Relaxed surfaces of Tb2Hf2O7 (Fd-3m)

Miller indices refer to the conventional cell with roughly a = 10.4 Å. A slab's termination, or an adsorbate's site, needn't be the most stable one. Unless it was free, the lattice is the bulk crystal's, which may come from another functional.

A (331) slab (20 Hf, 70 O and 20 Tb atoms), relaxed in r2SCAN with the first 44 atoms held:
110
Lattice="7.4062 0 0 3.7031 16.1414 0 0 0 27.3055" pbc="T T F"
O 1.852 6.844 11.383
Hf 3.703 5.947 11.595
Hf 7.406 5.947 11.595
Tb 5.555 14.017 11.595
Hf 9.258 14.017 11.595
O 5.555 5.049 11.806
O 3.429 12.806 12.162
O 7.68 12.806 12.162
O 1.852 2.501 12.407
O 5.555 2.124 12.496
Tb 3.703 0.85 12.796
Tb 7.406 0.85 12.796
O 3.977 7.583 12.83
O 7.132 7.583 12.83
Hf 5.555 8.92 12.796
Tb 9.258 8.92 12.796
O 3.977 10.257 12.762
O 7.132 10.257 12.762
O 5.555 15.717 13.096
O 9.258 15.34 13.185
O 3.429 5.034 13.431
O 7.68 5.034 13.431
O 5.555 12.791 13.786
Hf 1.852 3.823 13.998
Tb 5.555 3.823 13.998
Hf 3.703 11.894 13.998
Hf 7.406 11.894 13.998
O 9.258 10.996 14.209
O 3.429 2.611 14.564
O 7.68 2.611 14.564
O 5.555 8.448 14.81
O 1.852 8.071 14.899
O 3.977 0.063 15.165
O 7.132 0.063 15.165
Tb 3.703 6.796 15.199
Tb 7.406 6.796 15.199
O 3.429 13.53 15.233
O 7.68 13.53 15.233
Tb 5.555 14.867 15.199
Hf 9.258 14.867 15.199
O 5.555 5.522 15.499
O 1.852 5.145 15.588
O 3.977 10.981 15.833
O 7.132 10.981 15.833
O 1.852 6.307 7.857
O 3.593 11.949 7.981
O 7.517 11.949 7.981
Tb 5.555 13.034 7.965
O 3.365 14.551 7.986
O 7.744 14.551 7.986
Hf 9.258 13.038 8.069
O 1.852 3.442 8.379
O 5.555 4.112 8.397
Tb 3.522 4.948 8.394
Tb 7.587 4.948 8.394
O 1.851 0.282 8.738
O 3.827 9.191 8.725
O 7.282 9.191 8.725
O 5.555 0.926 8.793
Hf 3.79 0.024 9.136
Hf 7.319 0.024 9.136
Tb 1.852 8.047 9.204
Hf 5.555 8.291 9.224
O 4.153 6.738 9.698
O 6.956 6.738 9.698
O 5.555 12.457 9.998
O 9.258 12.66 9.967
Tb 3.684 10.979 10.206
Tb 7.425 10.979 10.206
Hf 1.852 2.737 10.323
Tb 5.555 2.96 10.392
O 3.595 1.629 10.499
O 7.514 1.629 10.499
O 3.309 4.254 10.47
O 7.8 4.254 10.47
O 5.555 9.505 10.734
O 9.258 9.819 10.705
O 3.538 15.142 10.856
O 7.571 15.142 10.856
O 5.555 2.626 16.208
Hf 3.704 1.664 16.524
Hf 7.405 1.664 16.524
Tb 9.258 9.831 16.513
Hf 5.555 9.882 16.571
O 1.852 0.767 16.703
O 3.915 8.567 17.022
O 7.194 8.567 17.022
O 5.555 14.048 17.185
O 9.258 14.328 17.173
Tb 5.555 4.491 17.396
O 3.733 5.972 17.401
O 7.376 5.972 17.401
O 3.338 3.402 17.591
O 7.771 3.402 17.591
Hf 1.852 4.769 17.595
Tb 3.716 12.71 17.562
Tb 7.393 12.71 17.562
O 9.258 11.585 17.758
O 5.555 11.278 18.005
O 4.155 0.638 18.175
O 6.954 0.638 18.175
Hf 3.567 7.49 18.65
Hf 7.542 7.49 18.65
O 9.258 8.644 18.677
Tb 5.555 15.558 18.65
Hf 9.258 15.354 18.79
O 1.852 6.155 19.151
O 3.63 14.365 19.237
O 7.479 14.365 19.237
O 5.555 7.451 19.276

A (211) slab (20 Hf, 70 O and 20 Tb atoms), relaxed in r2SCAN with the first 38 atoms held:
110
Lattice="7.4062 0 0 0 18.1413 0 0 0 26.0699" pbc="T T F"
O 1.852 0.532 11.213
O 1.852 14.138 11.213
O 3.977 2.044 11.808
O 7.132 2.044 11.808
O 3.977 6.579 11.808
O 7.132 6.579 11.808
Hf 0 0 11.966
Hf 3.703 0 11.966
Tb 0 9.071 11.966
Tb 3.703 9.071 11.966
O 0.274 11.562 12.124
O 3.429 11.562 12.124
O 0.274 16.097 12.124
O 3.429 16.097 12.124
O 5.555 4.003 12.719
O 5.555 17.609 12.719
O 1.852 3.779 13.035
Tb 1.852 6.047 13.035
Hf 5.555 6.047 13.035
O 1.852 8.315 13.035
Hf 1.852 15.118 13.035
Tb 5.555 15.118 13.035
O 5.555 8.091 13.351
O 5.555 12.626 13.351
O 0.274 0.532 13.946
O 3.429 0.532 13.946
O 0.274 14.138 13.946
O 3.429 14.138 13.946
Tb 0 3.024 14.104
Tb 3.703 3.024 14.104
Hf 0 12.094 14.104
Hf 3.703 12.094 14.104
O 3.977 5.515 14.262
O 7.132 5.515 14.262
O 3.977 10.05 14.262
O 7.132 10.05 14.262
O 1.852 11.562 14.857
O 1.852 16.097 14.857
O 4.898 1.052 7.614
O 0.03 9.237 7.604
O 2.831 10.287 7.618
O 3.552 5.166 7.69
Hf 3.852 11.805 7.802
Tb 3.777 3.119 7.883
O 5.482 15.738 8.488
O 1.582 6.782 8.559
O 2.055 2.143 8.729
Hf 1.597 8.825 8.673
O 5.333 11.188 8.704
Hf 5.457 17.691 8.686
Tb 5.705 8.827 8.896
O 1.761 15.958 8.94
Tb 1.829 0.037 9.103
O 5.631 6.507 9.165
O 3.172 12.857 9.279
Hf 3.534 6.119 9.437
O 3.561 8.206 9.505
O 0.13 12.755 9.742
Hf 0.101 6.121 9.846
O 7.05 17.939 9.832
O 4.073 3.859 9.894
Tb 0.009 14.923 9.889
O 3.938 17.599 9.914
O 7.095 4.061 10.013
O 0.121 8.248 9.988
Tb 3.576 15.119 9.96
O 1.838 10.085 10.422
O 1.932 5.363 10.682
Hf 1.756 12.037 10.75
Tb 1.798 3.182 10.811
Tb 5.691 12.026 10.921
Hf 5.603 3.155 11.021
O 5.556 9.829 11.019
O 5.463 14.325 10.965
Hf 5.603 8.939 15.049
Tb 5.691 0.068 15.148
O 5.556 2.265 15.051
O 5.463 15.91 15.104
Hf 1.756 0.057 15.32
Tb 1.798 8.912 15.259
O 1.932 6.731 15.388
O 1.838 2.009 15.648
O 0.121 3.846 16.082
O 7.095 8.033 16.057
Tb 3.576 15.117 16.11
Hf 0.101 5.973 16.224
O 4.073 8.235 16.176
O 7.05 12.297 16.238
O 3.938 12.637 16.155
Tb 0.009 15.312 16.181
O 0.13 17.48 16.328
O 3.561 3.888 16.564
Hf 3.534 5.976 16.633
O 3.172 17.378 16.791
O 5.631 5.587 16.905
Tb 1.829 12.057 16.967
O 1.761 14.277 17.13
Tb 5.705 3.267 17.174
O 2.055 9.951 17.341
O 5.333 0.906 17.366
Hf 1.597 3.269 17.397
Hf 5.457 12.545 17.384
O 1.582 5.312 17.511
O 5.482 14.498 17.581
Tb 3.777 8.975 18.187
Hf 3.852 0.289 18.268
O 3.552 6.929 18.38
O 2.831 1.807 18.452
O 0.03 2.857 18.466
O 4.898 11.042 18.456

A (331) slab (20 Hf, 70 O and 20 Tb atoms), relaxed in r2SCAN with the first 43 atoms held:
110
Lattice="7.4062 0 0 3.7031 16.1414 0 0 0 27.8174" pbc="T T F"
Hf 3.703 5.947 11.684
Hf 7.406 5.947 11.684
Tb 5.555 14.017 11.684
Hf 9.258 14.017 11.684
O 5.555 5.049 11.895
O 3.429 12.806 12.25
O 7.68 12.806 12.25
O 1.852 2.501 12.496
O 5.555 2.124 12.585
Tb 3.703 0.85 12.885
Tb 7.406 0.85 12.885
O 3.977 7.583 12.919
O 7.132 7.583 12.919
Hf 5.555 8.92 12.885
Tb 9.258 8.92 12.885
O 3.977 10.257 12.851
O 7.132 10.257 12.851
O 5.555 15.717 13.185
O 9.258 15.34 13.274
O 3.429 5.034 13.519
O 7.68 5.034 13.519
O 5.555 12.791 13.875
Hf 1.852 3.823 14.086
Tb 5.555 3.823 14.086
Hf 3.703 11.894 14.086
Hf 7.406 11.894 14.086
O 9.258 10.996 14.298
O 3.429 2.611 14.653
O 7.68 2.611 14.653
O 5.555 8.448 14.899
O 1.852 8.071 14.987
O 3.977 0.063 15.254
O 7.132 0.063 15.254
Tb 3.703 6.796 15.288
Tb 7.406 6.796 15.288
O 3.429 13.53 15.322
O 7.68 13.53 15.322
Tb 5.555 14.867 15.288
Hf 9.258 14.867 15.288
O 5.555 5.522 15.588
O 1.852 5.145 15.677
O 3.977 10.981 15.922
O 7.132 10.981 15.922
O 5.555 6.788 7.691
O 1.852 6.522 8.008
O 1.852 3.64 8.317
Tb 3.776 5.447 8.308
Tb 7.333 5.447 8.308
O 5.555 4.054 8.525
O 9.258 16.079 8.585
O 5.555 15.784 8.761
O 3.804 9.439 8.864
O 7.305 9.439 8.864
Hf 5.555 8.324 9.072
Hf 3.723 0.014 9.33
Hf 7.386 0.014 9.33
Tb 9.258 8.268 9.31
O 4.116 6.935 9.953
O 6.993 6.935 9.953
Hf 1.852 3.07 10.125
O 9.258 12.756 10.123
O 3.602 1.706 10.22
O 7.507 1.706 10.22
O 5.555 12.356 10.322
Tb 5.555 3.252 10.471
O 3.389 4.336 10.467
O 7.721 4.336 10.467
Tb 3.734 11.042 10.509
Tb 7.375 11.042 10.509
O 5.555 9.404 10.906
O 9.258 9.855 10.954
O 3.577 15.272 11.064
O 7.532 15.272 11.064
O 1.852 6.831 11.494
O 5.555 2.677 16.328
Tb 9.258 9.947 16.267
Hf 5.555 9.789 16.453
Hf 3.702 1.732 16.566
Hf 7.407 1.732 16.566
O 1.852 0.767 16.777
O 3.878 8.618 17.204
O 7.231 8.618 17.204
O 5.555 13.984 17.389
O 9.258 14.202 17.375
Tb 5.555 4.606 17.545
O 3.662 5.974 17.464
O 7.447 5.974 17.464
Hf 1.852 4.857 17.614
O 3.28 3.421 17.671
O 7.829 3.421 17.671
Tb 3.712 12.797 17.971
Tb 7.397 12.797 17.971
O 5.555 11.097 18.123
O 9.258 11.318 18.082
O 4.156 0.702 18.232
O 6.953 0.702 18.232
Tb 5.555 15.698 18.706
Hf 3.77 7.504 18.862
Hf 7.34 7.504 18.862
Hf 9.258 15.479 18.857
O 1.852 6.84 19.226
O 5.555 6.644 19.265
O 3.632 14.538 19.384
O 7.477 14.539 19.384
Hf 5.555 10.624 19.993
O 3.945 9.114 20.051
O 7.165 9.114 20.051
Tb 9.258 10.661 20.093
O 3.843 11.727 20.13
O 7.266 11.727 20.13

A (110) slab (12 Hf, 42 O and 12 Tb atoms), relaxed in r2SCAN with the first 22 atoms held:
66
Lattice="7.4062 0 0 0 10.4739 0 0 0 24.9116" pbc="T T F"
Hf 0 0 11.393
Hf 3.703 0 11.393
O 5.555 0.922 11.393
O 1.852 3.54 11.393
O 5.555 3.928 11.393
Tb 0 5.237 11.393
Tb 3.703 5.237 11.393
O 1.852 6.546 11.393
O 5.555 6.934 11.393
O 1.852 9.552 11.393
O 0.274 1.309 12.971
O 3.429 1.309 12.971
O 3.977 9.165 12.971
O 7.132 9.165 12.971
Hf 1.852 2.618 13.245
Tb 5.555 2.618 13.245
Tb 1.852 7.855 13.245
Hf 5.555 7.855 13.245
O 0.274 3.928 13.519
O 3.429 3.928 13.519
O 3.977 6.546 13.519
O 7.132 6.546 13.519
O 5.555 5.147 6.979
O 1.852 5.327 6.979
O 1.852 1.574 7.642
O 5.555 8.9 7.642
Hf 0 5.237 7.708
Hf 3.703 5.237 7.708
O 5.555 1.27 7.841
O 1.852 9.204 7.841
Tb 0 0 7.916
Tb 3.703 0 7.916
O 0.11 3.863 9.057
O 3.593 3.863 9.057
O 3.813 6.611 9.057
O 7.296 6.611 9.057
Hf 1.852 2.565 9.362
Hf 5.555 7.909 9.362
Tb 5.555 2.421 9.68
Tb 1.852 8.053 9.68
O 0.306 1.319 9.813
O 3.397 1.319 9.813
O 4.009 9.155 9.813
O 7.1 9.155 9.813
O 5.555 1.329 15.057
O 1.852 1.591 15.111
O 5.555 4.232 15.112
O 1.852 6.242 15.112
O 5.555 8.883 15.111
O 1.852 9.145 15.057
Hf 0 5.237 15.22
Hf 3.703 5.237 15.22
Tb 0 0 15.398
Tb 3.703 0 15.398
O 0.473 3.904 16.599
O 3.23 3.904 16.599
O 4.176 6.57 16.599
O 6.933 6.57 16.599
Tb 5.555 2.65 16.77
Tb 1.852 7.824 16.77
Hf 1.852 2.413 16.886
Hf 5.555 8.06 16.886
O 0.057 1.422 17.162
O 3.646 1.422 17.162
O 3.76 9.052 17.162
O 7.349 9.052 17.162

A (111) slab (16 Hf, 56 O and 16 Tb atoms), relaxed in r2SCAN with the first 38 atoms held:
88
Lattice="7.4062 0 0 0 12.8278 0 0 0 27.4742" pbc="T T F"
Hf 0 0 11.693
Hf 3.703 0 11.693
Hf 1.852 3.207 11.693
Tb 5.555 3.207 11.693
Hf 0 6.414 11.693
Hf 3.703 6.414 11.693
Tb 1.852 9.621 11.693
Hf 5.555 9.621 11.693
O 0.274 1.98 12.225
O 3.429 1.98 12.225
O 5.555 5.661 12.225
O 3.977 8.394 12.225
O 7.132 8.394 12.225
O 1.852 12.075 12.225
O 1.852 3.523 13.737
O 0.274 6.256 13.737
O 3.429 6.256 13.737
O 5.555 9.937 13.737
O 3.977 12.67 13.737
O 7.132 12.67 13.737
O 5.555 3.207 13.961
O 1.852 9.621 13.961
Tb 0 2.138 14.717
Tb 3.703 2.138 14.717
Hf 1.852 5.345 14.717
Tb 5.555 5.345 14.717
Tb 0 8.552 14.717
Tb 3.703 8.552 14.717
Tb 1.852 11.759 14.717
Hf 5.555 11.759 14.717
O 1.852 1.069 15.473
O 5.555 7.483 15.473
O 5.555 0.753 15.696
O 0.274 4.434 15.696
O 3.429 4.434 15.696
O 1.852 7.167 15.696
O 3.977 10.848 15.696
O 7.132 10.848 15.696
O 3.561 1.991 7.728
O 1.901 11.901 7.73
O 1.828 5.285 8.027
O 3.761 8.507 7.976
O 5.488 11.836 8.062
Hf 2.038 0.906 8.481
Tb 3.696 10.616 8.678
Tb 3.475 4.052 8.783
Tb 2.046 7.377 8.787
Tb 0.016 10.989 8.818
Tb 5.344 0.999 8.853
Tb 0.059 4.463 8.94
Hf 5.374 7.603 8.872
O 5.616 3.248 9.361
O 0.26 0.363 9.508
O 1.67 2.812 9.518
O 4.011 6.269 9.454
O 7.043 6.592 9.541
O 5.845 9.418 9.455
O 1.692 9.578 9.461
O 3.361 0.219 9.686
O 3.992 10.838 11.036
O 5.537 0.748 11.117
O 3.402 4.385 11.1
O 0.303 4.464 11.14
O 1.873 7.09 11.059
O 7.095 10.926 11.132
O 5.555 5.242 16.98
O 0.098 8.593 16.974
O 3.604 8.594 16.974
O 1.851 11.628 16.98
O 3.867 2.226 17.071
O 7.244 2.225 17.071
Tb 1.852 1.084 17.641
Tb 5.553 7.49 17.628
Hf 3.753 4.275 17.709
Hf 7.359 4.275 17.709
Hf 1.851 7.604 17.714
Hf 0.108 10.595 17.708
Hf 3.593 10.595 17.708
Hf 5.554 0.989 17.788
O 1.853 3.638 18.214
O 0.362 6.239 18.229
O 3.344 6.24 18.229
O 5.553 9.985 18.21
O 4.012 12.545 18.244
O 7.093 12.544 18.244
O 1.851 9.594 18.592
O 5.556 3.671 18.807
O 5.556 2.318 19.362
